Relaxed structures: Rb2LiAlH6

In Rb2LiAlH6, a fraction x of the Rb atoms was replaced by Cs. Every composition used one cell of 10 atoms with 2 of these sites, and the atoms and the lattice relaxed.

CsRbLiAlH6 (P3m1), relaxed in PBEsol:
{"group": "P3m1", "cell": {"a": 5.94, "c": 4.873}, "sites": [["Al", "1a", 0, 0, 0.5038], ["Cs", "1b", "1/3", "2/3", 0.2402], ["H", "3d", 0.1372, 0.2744, 0.7234], ["H", "3d", 0.2741, 0.137, 0.2831], ["Li", "1a", 0, 0, 0.003], ["Rb", "1c", "2/3", "1/3", 0.7335]]}

Cs2LiAlH6 (P-3m1), relaxed in PBEsol:
{"group": "P-3m1", "cell": {"a": 6.057, "c": 4.882}, "sites": [["Al", "1b", 0, 0, 0.5], ["Cs", "2d", "1/3", "2/3", 0.2477], ["H", "6i", 0.1345, 0.269, 0.7198], ["Li", "1a", 0, 0, 0]]}
